Relaxed surfaces of RhSnCl5 (P21)

Miller indices refer to the conventional cell with roughly a = 7.0 Å, b = 6.8 Å, c = 9.2 Å, beta = 105.8°. A slab's termination, or an adsorbate's site, needn't be the most stable one. Unless it was free, the lattice is the bulk crystal's, which may come from another functional.

A (10-1) slab (20 Cl, 4 Rh and 4 Sn atoms), relaxed in r2SCAN:
28
Lattice="6.836 0 0 0 9.8693 0 0 0 24.8748" pbc="T T F"
Cl 3.349 6.217 7.196
Cl 6.834 3.812 7.746
Cl 1.7 0.361 7.793
Cl 5.133 9.621 7.754
Cl 0.436 7.276 9.224
Sn 2.858 7.357 9.152
Rh 3.412 9.821 9.349
Rh 6.83 9.826 9.365
Sn 6.284 2.428 9.522
Cl 3.859 2.492 9.513
Cl 3.453 5.898 10.858
Cl 5.116 9.42 10.919
Cl 1.717 0.157 10.956
Cl 6.826 3.628 11.428
Cl 3.408 3.019 13.446
Cl 5.135 6.491 13.919
Cl 0.035 0.75 14.017
Cl 1.698 7.097 13.956
Cl 0.441 4.156 15.362
Sn 2.866 4.219 15.353
Rh 3.412 6.691 15.51
Rh 6.83 6.696 15.526
Cl 3.854 9.241 15.651
Sn 6.276 9.16 15.723
Cl 3.416 2.836 17.129
Cl 5.118 6.287 17.082
Cl 1.715 6.896 17.121
Cl 6.767 0.431 17.679

A (001) slab (20 Cl, 4 Rh and 4 Sn atoms), relaxed in r2SCAN:
28
Lattice="6.836 0 0 0 6.9888 0 0 0 31.5316" pbc="T T F"
Cl 6.814 0.381 7.179
Cl 6.822 3.937 8.521
Cl 3.858 6.076 8.998
Sn 6.284 6.13 9.059
Cl 1.717 1.4 10.506
Cl 5.117 1.621 11.067
Rh 3.413 0.029 11.373
Rh 6.831 0.04 11.364
Cl 1.699 5.437 11.67
Cl 5.135 5.661 12.233
Sn 2.863 0.941 13.672
Cl 0.44 0.987 13.729
Cl 3.406 3.145 14.167
Cl 3.407 6.74 15.583
Cl 6.825 4.799 15.949
Cl 6.824 1.405 17.364
Cl 3.857 3.563 17.802
Sn 6.281 3.609 17.859
Cl 1.717 5.878 19.299
Cl 5.117 6.101 19.862
Rh 3.413 4.509 20.168
Rh 6.831 4.52 20.159
Cl 1.699 2.928 20.464
Cl 5.135 3.15 21.026
Sn 2.866 5.408 22.473
Cl 0.44 5.463 22.534
Cl 3.404 0.612 23.01
Cl 3.396 4.169 24.352

A (100) slab (20 Cl, 4 Rh and 4 Sn atoms), relaxed in r2SCAN:
28
Lattice="6.836 0 0 0 9.0914 0 0 0 28.6087" pbc="T T F"
Cl 0 1.781 7.126
Cl 3.86 1.967 9.308
Sn 6.285 1.918 9.372
Cl 1.7 8.311 9.488
Cl 5.13 7.836 9.871
Cl 6.81 4.084 10.01
Rh 3.411 9.065 10.91
Rh 6.83 9.076 10.917
Cl 3.381 4.958 11.828
Cl 1.714 1.21 11.956
Cl 5.117 0.74 12.337
Sn 2.862 7.128 12.447
Cl 0.439 7.103 12.53
Cl 0.013 3.707 13.914
Cl 3.431 7.26 14.695
Cl 3.857 3.863 16.079
Sn 6.28 3.839 16.161
Cl 1.699 1.135 16.272
Cl 5.132 0.665 16.653
Cl 6.799 6.009 16.781
Rh 3.412 1.891 17.692
Rh 6.829 1.901 17.699
Cl 3.392 6.883 18.599
Cl 1.712 3.13 18.737
Cl 5.118 2.656 19.121
Sn 2.867 9.049 19.237
Cl 0.442 9 19.3
Cl 3.418 0.094 21.482

A (10-2) slab (30 Cl, 6 Rh and 6 Sn atoms), relaxed in r2SCAN:
42
Lattice="6.836 0 0 0 14.4859 0 0 0 29.8117" pbc="T T F"
Cl 3.356 6.621 7.139
Cl 5.13 9.4 9.153
Cl 0.439 6.644 9.407
Sn 2.862 6.75 9.398
Cl 1.7 9.928 9.46
Cl 3.436 4.677 10.271
Rh 3.411 8.869 10.672
Rh 6.828 8.866 10.683
Cl 6.825 13.037 10.919
Cl 3.39 1.033 11.386
Cl 5.116 7.809 11.897
Sn 6.284 11.015 11.913
Cl 3.86 11.071 11.949
Cl 1.712 8.335 12.199
Cl 5.136 3.898 13.387
Cl 0.439 1.147 13.63
Sn 2.863 1.229 13.631
Cl 1.698 4.419 13.693
Cl 0.004 11.255 14.149
Cl 3.425 13.659 14.557
Rh 3.413 3.354 14.897
Rh 6.831 3.35 14.914
Cl 0.007 7.531 15.255
Cl 3.422 9.935 15.663
Cl 5.116 2.286 16.119
Sn 6.281 5.476 16.181
Cl 3.857 5.557 16.181
Cl 1.718 2.807 16.425
Cl 5.13 12.856 17.612
Cl 0.442 10.12 17.863
Sn 2.866 10.175 17.898
Cl 1.698 13.381 17.915
Cl 6.808 5.672 18.425
Cl 3.407 8.153 18.892
Rh 3.41 12.324 19.128
Rh 6.829 12.321 19.14
Cl 0.018 2.027 19.541
Cl 3.857 0.061 20.405
Cl 5.118 11.263 20.352
Sn 6.28 14.44 20.414
Cl 1.712 11.79 20.659
Cl 6.774 0.083 22.673
